Relaxed structures: P63/mmc TaS2(0001) on Cmcm Hf3AlN(001)

4 cells of TaS2(0001) on 2 of Hf3AlN(001), with [11-20] along [100]; the film is strained by −0.8% and −1.6% in the plane and +1.2% along its normal. The learned potential PET-MAD placed the film on the substrate, for up to three pairs of terminations. DFT then relaxed up to 6 Å on each side of the interface, with the rest of the substrate held and the rest of the film rigid, and the same atoms of each slab alone.

The interface (6 Al, 18 Hf, 6 N, 16 S and 8 Ta atoms), relaxed in r2SCAN+rVV10:
54
Lattice="3.2948 0 0 0 11.3254 0 0 0 35.84" pbc="T T F"
Al 0.002 2.787 6.559
Al 1.649 8.45 6.559
Hf 1.646 5.165 6.8
Hf 3.293 10.828 6.8
Hf 1.646 1.46 8.525
Hf 3.294 7.123 8.525
N 1.647 5.649 8.928
N 3.294 11.312 8.928
Hf 3.294 4.194 9.264
Hf 1.646 9.857 9.264
Hf 0.001 0.471 11.1
Al 1.649 2.783 11.11
Hf 1.648 6.134 11.1
Al 0.001 8.445 11.11
Hf 0 4.207 12.937
Hf 1.647 9.87 12.937
N 0 0 13.309
N 1.647 5.663 13.309
Hf 1.648 1.443 13.716
Hf 0 7.118 13.72
Hf 0 10.684 15.441
Al 0 2.939 15.488
Hf 1.648 5.24 15.576
Al 1.648 8.336 15.808
Hf 1.648 1.407 17.161
N 0.001 0.038 17.466
N 1.648 5.524 17.722
Hf 0 4.082 18.059
Hf 0.001 7.02 18.051
Hf 1.648 9.987 18.236
S 1.648 2.447 19.686
S 1.648 8.057 19.947
S 0.001 10.86 20.1
S 0.001 5.316 20.211
Ta 0.001 1.522 21.52
Ta 1.648 4.329 21.675
Ta 0.001 7.194 21.72
Ta 1.648 9.945 21.685
S 1.648 2.381 23.084
S 0.001 10.997 23.175
S 0.001 5.266 23.254
S 1.648 8.105 23.264
S 1.649 0.558 26.184
S 0.001 3.389 26.184
S 1.649 6.22 26.184
S 0.001 9.052 26.184
Ta 3.294 1.5 27.743
Ta 1.646 4.331 27.743
Ta 3.294 7.163 27.743
Ta 1.646 9.994 27.743
S 1.648 0.558 29.316
S 0 3.39 29.316
S 1.648 6.221 29.316
S 0 9.052 29.316

The slab of Cmcm Hf3AlN(001) alone (6 Al, 18 Hf and 6 N atoms), relaxed in r2SCAN+rVV10:
30
Lattice="3.2948 0 0 0 11.3254 0 0 0 25.6" pbc="T T F"
Al 0.002 2.787 7.082
Al 1.649 8.45 7.082
Hf 1.646 5.165 7.324
Hf 3.293 10.828 7.324
Hf 1.646 1.46 9.048
Hf 3.294 7.123 9.048
N 1.647 5.649 9.451
N 3.294 11.312 9.451
Hf 3.294 4.194 9.787
Hf 1.646 9.857 9.787
Hf 0.001 0.471 11.623
Al 1.649 2.783 11.633
Hf 1.648 6.134 11.623
Al 0.001 8.445 11.633
Hf 0 4.207 13.46
Hf 1.647 9.87 13.46
N 0 0 13.832
N 1.647 5.663 13.832
Hf 1.647 1.465 14.196
Hf 0 7.128 14.196
Hf 1.648 5.165 16.038
Hf 0.001 10.828 16.038
Al 0 2.832 16.052
Al 1.647 8.495 16.052
Hf 1.647 1.421 17.901
Hf 3.294 7.084 17.901
N 1.648 5.612 18.362
N 0.001 11.274 18.362
Hf 0.002 4.171 18.541
Hf 1.649 9.834 18.541

The strained slab of P63/mmc TaS2(0001) alone (16 S and 8 Ta atoms), relaxed in r2SCAN+rVV10:
24
Lattice="3.2948 0 0 0 11.3254 0 0 0 22.4" pbc="T T F"
S 1.653 2.433 6.586
S 0.006 5.265 6.586
S 1.653 8.096 6.586
S 0.006 10.927 6.586
Ta 0.006 1.485 8.154
Ta 1.653 4.316 8.154
Ta 0.006 7.148 8.154
Ta 1.653 9.979 8.154
S 1.653 2.435 9.714
S 0.006 5.266 9.714
S 1.653 8.097 9.714
S 0.006 10.929 9.714
S 1.649 0.551 12.688
S 0.002 3.383 12.688
S 1.649 6.214 12.688
S 0.002 9.045 12.688
Ta 3.294 1.494 14.246
Ta 1.647 4.325 14.246
Ta 3.294 7.156 14.246
Ta 1.647 9.988 14.246
S 1.648 0.552 15.82
S 0.001 3.383 15.82
S 1.648 6.215 15.82
S 0.001 9.046 15.82

The interface (6 Al, 18 Hf, 6 N, 16 S and 8 Ta atoms), relaxed in r2SCAN+rVV10:
54
Lattice="3.2948 0 0 0 11.3254 0 0 0 35.84" pbc="T T F"
Hf 0.003 4.183 6.585
Hf 1.65 9.846 6.585
N 1.645 5.598 6.744
N 3.292 11.261 6.744
Hf 1.645 1.432 7.191
Hf 3.292 7.094 7.191
Al 0.007 2.844 9.054
Hf 1.649 5.199 9.074
Al 1.654 8.507 9.054
Hf 0.002 10.862 9.074
Hf 1.647 1.463 10.925
Hf 3.294 7.125 10.925
N 0 0 11.275
N 1.647 5.663 11.275
Hf 0 4.207 11.647
Hf 1.647 9.87 11.647
Hf 0 0.504 13.473
Al 1.647 2.847 13.521
Hf 1.647 6.104 13.504
Al 0 8.442 13.479
Hf 1.647 9.881 15.325
Hf 3.294 4.204 15.506
N 3.294 0.003 15.659
N 1.647 5.654 15.766
Hf 1.647 1.471 16.033
Hf 3.294 7.126 16.015
Al 1.647 8.454 17.829
Hf 3.294 10.918 17.819
Al 3.294 2.76 18.023
Hf 1.647 5.323 18.051
S 1.647 3.37 19.904
S 3.294 6.199 19.946
S 3.294 0.526 20.115
S 1.647 8.998 20.066
Ta 3.294 2.436 21.618
Ta 1.647 5.221 21.579
Ta 3.294 8.03 21.649
Ta 1.647 10.919 21.677
S 3.294 0.561 23.205
S 1.646 3.364 23.153
S 3.294 6.136 23.155
S 1.647 8.993 23.182
S 1.645 1.471 26.133
S 3.293 4.302 26.133
S 1.645 7.133 26.133
S 3.293 9.965 26.133
Ta 3.291 2.413 27.692
Ta 1.643 5.244 27.692
Ta 3.291 8.076 27.692
Ta 1.643 10.907 27.692
S 1.644 1.471 29.265
S 3.292 4.303 29.265
S 1.644 7.134 29.265
S 3.292 9.965 29.265
